Relaxed point defects in Cu2In2Te3S (C2)

Each is one defect in a periodic cell, named by the atoms that it adds and removes. Nearby atoms may have rearranged, and its site needn't be the most stable one. Unless it was free, the lattice is the bulk crystal's, which may come from another functional.

One interstitial Zn atom (Cu12In12S6Te18Zn), relaxed in r2SCAN+rVV10:
49
Lattice="4.0408 -9.0208 5.3941 4.0408 9.0208 5.3941 -5.3911 0 10.8094" pbc="T T T"
Te 1.304 4.361 4.123
Te 1.275 -1.551 4.265
Cu -0.757 -0.043 4.639
Te 3.979 1.623 5.463
Cu 2.202 -2.912 6.279
Cu 2.051 3.134 6.279
Te 0.116 1.459 6.53
Te 0.253 -4.591 6.575
In 3.632 -7.452 6.983
In 4.674 -0.197 7.478
In 4.694 5.829 7.502
S 2.718 -1.673 8.096
S 2.744 4.339 8.072
In 0.795 -0.134 8.729
In 0.543 -6.278 8.795
In 0.828 5.852 8.764
Cu 3.301 -3.128 9.713
Te -1.409 -1.559 9.673
Te 5.375 1.436 9.66
Te -1.388 4.462 9.663
Cu 3.474 3.164 9.869
Cu -3.356 0.125 9.963
Te 1.552 1.685 10.741
Te 1.332 -4.46 10.759
Te 1.331 7.525 10.97
Cu 5.881 -0.212 11.608
Cu -0.577 -2.94 11.679
Cu -0.359 3.17 11.676
Te 3.986 -1.854 11.849
Te -2.267 1.482 11.887
Te -2.535 -4.586 11.983
In 1.99 -0.158 12.827
In 1.959 -6.184 12.894
In 2.03 5.739 12.964
S 0.034 -1.629 13.421
S 0.042 -7.703 13.531
S 0.056 4.301 13.581
S 5.858 0.617 13.825
In -1.893 -0.123 14.118
In -1.815 -6.119 14.209
In -1.88 5.846 14.163
Te 2.387 1.362 15.125
Cu 0.769 -2.785 15.191
Cu 0.526 3.077 15.418
Te -1.135 -4.201 16.151
Te -1.296 7.669 16.254
Cu 3.44 0.094 17.133
Te 1.514 -1.572 17.372
Zn 0.106 -5.665 17.948

One interstitial Zn atom (Cu12In12S6Te18Zn, charge -2), loosely relaxed in r2SCAN+rVV10:
49
Lattice="4.0408 -9.0208 5.3941 4.0408 9.0208 5.3941 -5.3911 0 10.8094" pbc="T T T"
Te 1.391 -1.439 4.202
Te 1.291 4.417 4.17
Cu -0.599 0.172 4.523
Te 3.776 7.552 5.303
Te 3.983 1.511 5.777
Cu 2.222 -2.86 6.185
Cu 2.072 3.184 6.302
Te 0.255 -4.456 6.489
Te 0.117 1.518 6.584
In 4.689 -6.228 7.383
In 4.621 5.999 7.438
In 4.646 -0.356 7.687
S 2.733 -7.679 8.126
S 2.732 4.412 8.103
S 2.661 -1.816 8.151
In 0.813 -6.108 8.616
In 0.734 -0.243 8.676
In 0.799 5.894 8.801
Te -1.437 -1.725 9.491
Cu -3.627 -0.298 9.616
Te 5.286 1.448 9.718
Te -1.458 4.484 9.662
Cu 3.405 3.192 9.901
Cu 3.352 -3.021 9.962
Te 1.418 1.63 10.685
Te 1.294 -4.356 10.825
Te 1.611 7.57 10.863
Cu -0.783 2.78 11.453
Te -2.849 1.149 11.586
Cu -0.697 -2.863 11.707
Cu 6.077 0.105 11.78
Te 4.118 -1.572 11.972
In 1.89 -6.172 12.877
In 1.912 -0.123 12.854
In 1.48 4.3 13.116
Zn 0.495 6.883 13.195
S -0.062 -7.709 13.41
S -0.072 -1.554 13.453
S -0.873 2.854 13.697
In -1.59 5.423 13.95
In -1.981 -6.174 14.095
In -1.85 0.219 14.088
Te 2.729 1.355 15.087
Cu 0.624 -2.823 15.196
Cu 0.627 2.848 15.406
Te -1.254 -4.359 16.121
Cu 3.54 -0.185 17.097
Te 1.384 -1.624 17.343
Te 1.393 4.465 17.293

One interstitial Zn atom (Cu12In12S6Te18Zn, charge -1, atomic moments summing to 0.6 μB), relaxed in r2SCAN+rVV10:
49
Lattice="4.0408 -9.0208 5.3941 4.0408 9.0208 5.3941 -5.3911 0 10.8094" pbc="T T T"
Te 1.287 4.401 4.134
Te 1.276 -1.529 4.256
Cu -0.767 -0.035 4.63
Te 3.97 1.643 5.473
Te 4.037 7.853 5.505
Cu 2.231 -2.919 6.234
Cu 2.034 3.158 6.266
Te 0.113 1.465 6.525
Te 0.295 -4.607 6.559
In 3.689 -7.571 7.131
In 4.665 5.92 7.437
In 4.697 -0.226 7.454
S 2.752 4.372 8.05
S 2.713 -1.691 8.063
In 0.779 -0.177 8.696
In 0.501 -6.254 8.82
In 0.833 5.869 8.754
Te 5.366 1.44 9.627
Te -1.39 4.477 9.635
Cu 3.275 -3.115 9.705
Te -1.455 -1.544 9.663
Cu 3.496 3.188 9.828
Cu -3.353 0.199 9.977
Te 1.608 1.625 10.672
Te 1.287 -4.417 10.761
Te 1.345 7.497 10.992
Cu -0.283 3.093 11.534
Cu -0.627 -2.908 11.692
Cu 5.78 -0.117 11.655
Te 3.957 -1.837 11.847
Te -2.261 1.548 11.885
In 1.969 -0.147 12.84
In 1.949 -6.165 12.869
In 2.071 5.693 12.963
S 0.006 -1.608 13.435
S 0.038 -7.69 13.512
S 0.227 4.109 13.451
S 5.779 0.633 13.89
In -1.907 -0.072 14.105
In -1.821 -6.111 14.207
In -1.665 5.723 14.302
Cu 0.775 -2.745 15.212
Te 2.397 1.305 15.176
Cu 0.554 3.034 15.408
Te -1.116 -4.213 16.137
Cu 3.424 0.013 17.18
Te 1.465 4.447 17.369
Te 1.514 -1.663 17.452
Zn 0.007 -5.678 18.004

One interstitial Zn atom (Cu32In32S16Te48Zn, charge +2), relaxed in r2SCAN+rVV10:
129
Lattice="-10.7771 -12.0277 -5.3835 10.7771 -12.0277 5.3835 -5.3911 -12.0277 10.8094" pbc="T T T"
In -7.282 -12.288 -2.035
Te -9.538 -13.658 -1.151
Te -2.803 -16.709 -1.137
Te -2.789 -10.673 -1.136
Te -2.803 -4.645 -1.127
Cu -4.768 -15.046 -0.894
Cu -4.76 -9.036 -0.901
Te -0.027 -19.587 0.04
Te -6.745 -16.483 -0.012
Te -6.731 -10.463 0.017
Te -0.004 -7.468 -0.001
Te -0.021 -1.456 0.016
Cu -2.014 -24.093 0.887
Cu -8.69 -21.04 0.889
Cu -1.976 -18.019 0.916
Cu -8.706 -15.025 0.875
Cu -1.957 -12.043 0.884
Cu -1.966 -6.018 0.886
Te -3.901 -19.718 1.13
Te -10.682 -16.666 1.107
Te -3.931 -13.68 1.125
Te -3.945 -7.655 1.117
In -6.105 -18.278 2.053
In 0.546 -15.303 2.065
In -6.151 -12.3 2.084
In 0.578 -9.283 2.068
In 0.583 -3.282 2.079
In 0.407 -21.445 2.236
S -8.038 -19.821 2.688
S -1.349 -16.826 2.726
S -8.085 -13.824 2.696
S 5.371 -13.833 2.693
S -1.339 -10.826 2.694
S 5.381 -7.816 2.689
S -1.354 -4.801 2.698
S -1.499 -22.929 2.764
In -9.836 -18.166 3.28
In -3.287 -15.276 3.319
In 3.453 -12.28 3.303
In -3.285 -9.308 3.265
In 3.455 -6.281 3.303
In -3.373 -21.295 3.371
In 3.541 -18.279 3.462
Te -12.126 -19.686 3.992
Te 1.258 -13.714 4.239
Te 1.238 -7.673 4.248
Te -5.58 -22.713 4.291
Te 1.24 -19.692 4.256
Te -5.487 -16.692 4.264
Te -5.501 -10.673 4.252
Te 7.963 -10.69 4.25
Cu -7.521 -21.034 4.535
Cu -0.722 -18.047 4.532
Cu -7.439 -15.029 4.503
Cu 5.999 -15.042 4.503
Cu -0.708 -12.066 4.486
Cu 6.001 -9.035 4.493
Cu -0.729 -6.039 4.489
Cu -0.757 -24.096 4.565
Te -2.726 -7.47 5.339
Te -2.733 -25.527 5.422
Te -9.531 -22.444 5.441
Te -2.679 -19.503 5.417
Te -9.397 -16.471 5.444
Te -2.685 -13.483 5.398
Te 4.042 -10.482 5.39
Te 4.048 -16.459 5.486
Cu -4.671 -30.085 6.286
Cu -11.41 -27.075 6.31
Cu -4.692 -24.056 6.305
Cu 2.057 -21.061 6.289
Cu -11.54 -20.961 6.257
Cu -4.648 -18.046 6.291
Cu 2.041 -15.021 6.319
Cu -4.671 -12.053 6.261
Te -6.666 -25.69 6.542
Te -6.607 -19.703 6.543
Te -6.635 -13.683 6.544
Te 6.803 -13.699 6.544
Te 0.137 -10.688 6.5
Te -13.474 -22.683 6.58
Te 0.098 -22.709 6.554
Te 0.093 -16.685 6.558
In -2.174 -9.391 7.289
In -2.112 -27.319 7.49
In -8.874 -24.285 7.494
In -2.118 -21.317 7.502
In -8.792 -18.298 7.503
In 4.623 -18.334 7.524
In -2.133 -15.29 7.486
In 4.591 -12.288 7.476
S -4.072 -28.835 8.083
S -10.779 -25.848 8.108
S -4.045 -22.848 8.109
S -10.761 -19.82 8.106
S 2.674 -19.844 8.101
S -4.05 -16.828 8.108
S 2.655 -13.795 8.122
S -4.053 -10.861 8.091
In -6.01 -27.305 8.722
In 0.774 -24.324 8.733
In -5.959 -21.308 8.735
In 0.748 -18.31 8.731
In -5.967 -15.289 8.726
In 7.494 -15.309 8.718
In 0.721 -12.262 8.728
Te -1.463 -25.717 9.671
Te -1.469 -19.697 9.67
Te 5.262 -16.679 9.669
Te -1.471 -13.68 9.679
Cu -3.371 -30.054 9.827
Cu -3.422 -24.059 9.92
Cu 3.304 -21.063 9.908
Cu -3.431 -18.048 9.917
Cu 3.29 -15.038 9.911
Cu -3.445 -12.058 9.916
Te -5.382 -25.521 10.801
Te 1.341 -22.509 10.805
Te 1.334 -16.495 10.802
Zn -2.829 -31.645 11.653
Cu -0.603 -27.07 11.672
Cu -0.627 -21.056 11.686
Te -2.594 -22.698 11.938
Te 4.138 -19.692 11.93
Te -2.595 -16.692 11.94
Te -2.566 -28.762 11.979
In 1.912 -24.334 12.868
In 1.903 -18.311 12.871
In 4.785 -21.377 14.039

One interstitial Zn atom (Cu32In32S16Te48Zn, charge +1, atomic moments summing to 0.7 μB), relaxed in r2SCAN+rVV10:
129
Lattice="-10.7771 -12.0277 -5.3835 10.7771 -12.0277 5.3835 -5.3911 -12.0277 10.8094" pbc="T T T"
In -7.291 -12.291 -2.039
Te -2.793 -16.7 -1.127
Te -9.538 -13.663 -1.134
Te -2.779 -10.683 -1.131
Te -2.794 -4.644 -1.124
Cu -4.76 -15.042 -0.886
Cu -4.732 -9.045 -0.875
Te -6.733 -16.483 0.006
Te -6.736 -10.447 0.012
Te -0.004 -7.464 0.001
Te -0.023 -1.452 0.011
Te -0.008 -19.551 0.06
Cu -2.019 -24.101 0.898
Cu -8.693 -21.037 0.898
Cu -1.972 -18.025 0.92
Cu -8.697 -15.024 0.89
Cu -1.968 -12.034 0.898
Cu -1.966 -6.016 0.893
Te -3.91 -19.705 1.148
Te -10.675 -16.662 1.126
Te -3.939 -13.671 1.136
Te -3.939 -7.654 1.133
In -6.112 -18.282 2.076
In 0.531 -15.255 2.071
In -6.155 -12.275 2.083
In 0.577 -9.275 2.077
In 0.575 -3.265 2.082
In 0.464 -21.412 2.262
S -8.049 -19.816 2.701
S -1.359 -16.804 2.725
S -8.075 -13.814 2.705
S 5.396 -13.8 2.712
S -1.344 -10.815 2.704
S 5.385 -7.808 2.699
S -1.354 -4.794 2.703
S -1.469 -22.918 2.752
In 3.435 -18.4 3.305
In -9.869 -18.183 3.306
In -3.297 -15.271 3.325
In 3.456 -12.275 3.315
In -3.281 -9.285 3.288
In 3.463 -6.268 3.314
In -3.349 -21.307 3.362
Te -12.134 -19.68 4.065
Te -5.552 -22.715 4.286
Te -5.496 -16.68 4.272
Te 1.253 -13.69 4.259
Te -5.492 -10.667 4.262
Te 7.976 -10.674 4.268
Te 1.246 -7.662 4.253
Te 1.15 -19.701 4.363
Cu -7.497 -21.046 4.528
Cu -0.775 -18.022 4.544
Cu 5.983 -15.068 4.498
Cu -7.45 -15.021 4.52
Cu -0.715 -12.045 4.503
Cu 6.006 -9.027 4.508
Cu -0.72 -6.021 4.499
Cu -0.759 -24.097 4.555
Te -2.73 -25.528 5.421
Te -9.488 -22.478 5.423
Te -2.72 -19.497 5.42
Te 4.012 -16.534 5.352
Te -2.691 -13.475 5.404
Te 4.04 -10.476 5.402
Te -2.713 -7.455 5.358
Te -9.404 -16.467 5.46
Cu -4.67 -30.071 6.286
Cu -11.408 -27.069 6.313
Cu -4.692 -24.063 6.31
Cu 2.056 -21.073 6.335
Cu -11.501 -20.999 6.285
Cu -4.667 -18.028 6.304
Cu 2.074 -15.057 6.287
Cu -4.665 -12.036 6.28
Te -6.658 -25.71 6.547
Te -6.604 -19.697 6.534
Te 6.797 -13.713 6.53
Te 0.132 -10.678 6.519
Te -13.455 -22.711 6.58
Te 0.089 -22.719 6.557
Te 0.087 -16.676 6.559
Te -6.631 -13.672 6.556
In -2.159 -9.347 7.348
In -2.111 -27.316 7.498
In -8.863 -24.296 7.494
In -2.122 -21.308 7.496
In -8.789 -18.307 7.517
In 4.61 -18.301 7.465
In -2.133 -15.283 7.491
In 4.601 -12.295 7.479
S -4.058 -28.846 8.095
S -10.776 -25.847 8.116
S -4.048 -22.841 8.108
S -10.688 -19.85 8.121
S 2.692 -19.832 8.12
S -4.05 -16.819 8.118
S 2.671 -13.823 8.097
S -4.047 -10.837 8.103
In -5.989 -27.308 8.729
In 0.782 -24.314 8.728
In -5.968 -21.299 8.726
In 0.756 -18.303 8.725
In -5.973 -15.284 8.733
In 7.49 -15.301 8.715
In 0.749 -12.281 8.721
Te 5.264 -16.688 9.647
Te -1.449 -25.689 9.661
Te -1.462 -19.693 9.672
Te -1.462 -13.674 9.678
Cu -3.357 -30.021 9.898
Cu -3.421 -24.051 9.92
Cu 3.315 -21.055 9.923
Cu -3.427 -18.045 9.922
Cu 3.299 -15.043 9.904
Cu -3.444 -12.057 9.914
Te -5.399 -25.489 10.791
Te 1.344 -22.499 10.809
Te 1.336 -16.489 10.803
Cu -0.579 -27.003 11.682
Cu -0.627 -21.051 11.696
Zn -2.791 -31.605 11.792
Te -2.594 -22.696 11.947
Te 4.145 -19.685 11.946
Te -2.598 -16.684 11.947
Te -2.583 -28.598 11.951
In 1.932 -24.304 12.886
In 1.909 -18.298 12.881
In 4.799 -21.346 14.082
